Relaxed structures from a DFT study of one In atom on free-standing monolayer 1H-MoS2 with one S vacancy in the upper face

They can include metastable forms and reference structures, such as a clean host or a free molecule. Learned potentials proposed many of the starting structures, and made any amorphous part.

A slab (InMo27S53, net moment 1 μB), relaxed in r2SCAN+rVV10:
81
Lattice="14.2758 8.2421 0 -14.2758 8.2421 0 0 0 17" pbc="T T F"
S -0.011 0.015 6.278
S -1.605 2.796 6.312
S 1.595 2.755 6.342
S -11.113 8.28 6.343
S 11.092 8.267 6.331
S -1.592 13.748 6.33
S 1.601 13.73 6.311
S -4.764 2.773 6.38
S 4.755 2.768 6.398
S -9.506 5.512 6.372
S -6.345 5.522 6.39
S -3.181 5.529 6.382
S 0.001 5.53 6.371
S 3.176 5.507 6.395
S 6.344 5.513 6.402
S 9.514 5.516 6.384
S -7.939 8.273 6.395
S -4.765 8.273 6.4
S -1.591 8.271 6.389
S 1.59 8.263 6.389
S 4.763 8.255 6.4
S 7.932 8.264 6.39
S -6.35 11.014 6.402
S -3.174 11.013 6.39
S 0 11.006 6.379
S 3.179 10.999 6.382
S 6.348 11.005 6.39
Mo -1.55 0.971 7.818
Mo 0.043 14.687 7.816
Mo 1.518 0.902 7.856
Mo -6.343 3.687 7.944
Mo -3.167 3.685 7.923
Mo -0.007 3.668 7.896
Mo 3.158 3.665 7.943
Mo -11.123 6.437 7.897
Mo -7.937 6.435 7.942
Mo -4.76 6.436 7.949
Mo -1.588 6.432 7.937
Mo 1.585 6.427 7.942
Mo 7.938 6.434 7.949
Mo 11.128 6.447 7.907
Mo -9.543 9.179 7.944
Mo 0.002 9.181 7.943
Mo 3.174 9.178 7.949
Mo 9.534 9.184 7.928
Mo -4.754 11.934 7.949
Mo -1.575 11.94 7.927
Mo 1.588 11.933 7.922
Mo 4.757 11.927 7.937
Mo 6.34 3.683 7.96
Mo 4.757 6.425 7.958
Mo -6.354 9.183 7.958
Mo -3.172 9.187 7.952
Mo 6.351 9.178 7.952
S 11.201 8.283 9.439
S -1.523 13.834 9.439
S -1.548 2.725 9.454
S 1.521 2.695 9.456
S -4.745 2.768 9.487
S 4.74 2.76 9.507
S -9.542 5.528 9.477
S -6.35 5.518 9.502
S -3.166 5.507 9.494
S -0.003 5.491 9.477
S 3.158 5.498 9.504
S 6.35 5.518 9.512
S 9.549 5.536 9.488
S -11.202 8.248 9.456
S -7.955 8.262 9.504
S -4.76 8.268 9.509
S -1.583 8.262 9.5
S 1.584 8.26 9.501
S 4.761 8.262 9.509
S 7.955 8.269 9.5
S -6.341 11.017 9.512
S -3.157 11.031 9.5
S 0.005 11.024 9.486
S 3.166 11.022 9.494
S 6.344 11.016 9.5
S 1.564 13.814 9.453
In 14.214 8.217 10.722

A slab (InMo27S53, net moment 1 μB), relaxed in r2SCAN+rVV10:
81
Lattice="14.2758 8.2421 0 -14.2758 8.2421 0 0 0 17" pbc="T T F"
In 12.7 9.125 5.803
S -4.759 2.748 8.048
S 1.63 2.728 8.011
S -1.581 2.792 7.974
S 0.029 5.508 8.05
S -11.086 8.249 8.021
S 11.088 8.213 7.995
S -1.575 13.693 7.995
S 1.621 13.689 7.989
S 0.031 16.451 7.959
S -9.491 5.48 8.056
S -6.332 5.493 8.073
S -3.167 5.506 8.061
S 3.2 5.482 8.075
S 6.362 5.479 8.086
S -7.919 8.237 8.079
S -4.75 8.238 8.085
S -1.572 8.237 8.073
S 1.613 8.234 8.075
S 4.778 8.225 8.086
S 7.937 8.227 8.066
S -9.494 10.979 8.078
S -6.334 10.973 8.086
S -3.162 10.968 8.069
S 0.021 10.965 8.06
S 3.198 10.966 8.067
S 6.359 10.974 8.073
S -4.75 13.71 8.061
Mo -1.53 0.942 9.472
Mo -12.727 9.122 9.53
Mo 0.05 14.638 9.487
Mo 0.026 3.638 9.564
Mo 3.181 3.637 9.616
Mo -6.328 3.655 9.62
Mo -3.155 3.652 9.591
Mo -7.922 6.402 9.627
Mo -4.744 6.401 9.633
Mo -1.568 6.396 9.617
Mo 1.608 6.398 9.624
Mo 4.777 6.394 9.642
Mo 7.959 6.4 9.627
Mo -9.523 9.146 9.622
Mo -6.338 9.146 9.644
Mo -3.156 9.149 9.636
Mo 0.021 9.147 9.627
Mo 3.193 9.148 9.637
Mo 6.368 9.146 9.634
Mo 9.545 9.156 9.592
Mo -7.917 11.891 9.643
Mo -4.739 11.893 9.63
Mo -1.561 11.899 9.6
Mo 1.606 11.901 9.604
Mo 4.773 11.896 9.622
Mo -3.126 14.637 9.575
Mo 3.166 14.65 9.575
S -1.521 2.676 11.11
S 1.543 2.659 11.128
S -11.194 8.222 11.134
S 11.232 8.25 11.087
S -1.505 13.795 11.11
S 1.567 13.794 11.128
S -4.721 2.729 11.159
S -6.334 5.482 11.185
S -3.146 5.464 11.171
S 0.02 5.451 11.154
S 3.178 5.464 11.186
S 6.373 5.486 11.194
S -7.943 8.228 11.19
S -4.743 8.23 11.195
S -1.564 8.224 11.183
S 1.603 8.228 11.187
S 4.781 8.231 11.195
S 7.982 8.238 11.176
S -9.521 10.968 11.187
S -6.325 10.981 11.197
S -3.139 10.995 11.181
S 0.02 10.995 11.168
S 3.181 10.996 11.181
S 6.363 10.985 11.183
S -4.702 13.743 11.164
S 4.743 13.742 11.16

A slab (InMo27S53, net moment 1 μB), relaxed in r2SCAN+rVV10:
81
Lattice="14.2758 8.2421 0 -14.2758 8.2421 0 0 0 17" pbc="T T F"
In 0.028 1.758 5.781
S -1.607 2.784 8.016
S 11.079 8.237 8.024
S 14.258 8.23 8.003
S -11.11 8.255 8.042
S -1.585 13.722 8.041
S 1.594 13.701 8.02
S 1.597 2.731 8.062
S 4.764 2.749 8.103
S -6.348 5.503 8.094
S -3.186 5.518 8.088
S 0.001 5.512 8.082
S 3.178 5.493 8.102
S 6.344 5.492 8.109
S 1.59 8.242 8.103
S 4.76 8.236 8.108
S 7.926 8.239 8.093
S -7.939 8.251 8.099
S -4.767 8.255 8.107
S -1.591 8.251 8.101
S -6.349 10.991 8.108
S -3.175 10.991 8.097
S 0 10.981 8.09
S 3.176 10.976 8.091
S 6.344 10.982 8.094
S 9.502 10.996 8.08
S -4.762 13.733 8.089
S 4.769 13.729 8.075
Mo -1.579 0.94 9.515
Mo 0.055 14.665 9.533
Mo -0.008 3.649 9.607
Mo 3.169 3.65 9.646
Mo -6.347 3.666 9.645
Mo -3.177 3.669 9.623
Mo -7.94 6.413 9.646
Mo -1.591 6.411 9.646
Mo 11.128 6.424 9.61
Mo -12.739 9.096 9.569
Mo -9.544 9.156 9.645
Mo 9.53 9.16 9.625
Mo -1.577 11.918 9.634
Mo 1.588 11.912 9.632
Mo 4.756 11.904 9.643
Mo 3.152 14.654 9.597
Mo 6.341 3.661 9.664
Mo -4.764 6.417 9.654
Mo 1.585 6.405 9.653
Mo 4.757 6.405 9.665
Mo 7.939 6.412 9.653
Mo -6.356 9.162 9.664
Mo -3.174 9.167 9.661
Mo 0.001 9.159 9.654
Mo 3.173 9.157 9.66
Mo 6.35 9.156 9.657
Mo -4.755 11.911 9.655
S -1.557 2.691 11.148
S 11.197 8.259 11.141
S -1.516 13.817 11.142
S -4.745 2.745 11.188
S 1.528 2.659 11.153
S 4.739 2.737 11.212
S -6.354 5.496 11.205
S -3.171 5.482 11.201
S -0.005 5.466 11.187
S 3.16 5.474 11.214
S 6.352 5.496 11.218
S 9.552 5.515 11.192
S -11.203 8.216 11.168
S -7.961 8.24 11.208
S -4.764 8.247 11.217
S -1.586 8.241 11.21
S 1.584 8.238 11.213
S 4.762 8.242 11.218
S 7.958 8.247 11.204
S -6.343 10.995 11.219
S -3.158 11.012 11.209
S 0.003 11.007 11.198
S 3.166 11.004 11.204
S 6.345 10.995 11.205
S 4.731 13.748 11.181
S 1.564 13.803 11.165
